Relaxed structures: Fm-3m PaAs(100) on Fm-3m Au(100)

1 cell of PaAs(100) on 2 of Au(100), with [01-1] along [001]; the film is strained by +0.8% and +0.8% in the plane and −0.1% along its normal. The learned potential PET-MAD placed the film on the substrate, for up to three pairs of terminations. DFT then relaxed up to 6 Å on each side of the interface, with the rest of the substrate held and the rest of the film rigid, and the same atoms of each slab alone.

The interface (4 As, 12 Au and 4 Pa atoms), relaxed in r2SCAN+rVV10:
20
Lattice="2.9074 2.9074 0 -2.9074 2.9074 0 0 0 34.56" pbc="T T F"
Au -1.451 4.355 6.53
Au 1.456 4.355 6.53
Au 0.001 2.9 8.567
Au 0.001 5.807 8.567
Au -1.447 1.457 10.635
Au -1.447 4.364 10.635
Au -2.902 2.911 12.662
Au 0.006 2.911 12.662
Au -1.451 1.456 14.69
Au -1.45 4.363 14.674
Au 0 0.001 16.773
Au 0.001 2.907 16.772
Pa -1.458 1.458 19.141
As 1.449 1.458 19.294
Pa 1.448 1.458 22.144
As 1.448 4.366 22.088
As 1.441 1.458 24.948
Pa 1.446 4.363 25.048
Pa -1.466 4.344 27.68
As 1.435 4.338 28.037

The strained slab of Fm-3m PaAs(100) alone (4 As and 4 Pa atoms), relaxed in r2SCAN+rVV10:
8
Lattice="2.9074 2.9074 0 -2.9074 2.9074 0 0 0 22.4" pbc="T T F"
As 1.421 1.466 6.687
Pa 1.42 4.373 7.057
Pa 1.421 1.474 9.709
As 1.421 4.381 9.84
As 1.418 1.478 12.579
Pa 1.423 4.383 12.68
Pa 1.419 1.456 15.311
As 1.412 4.358 15.668
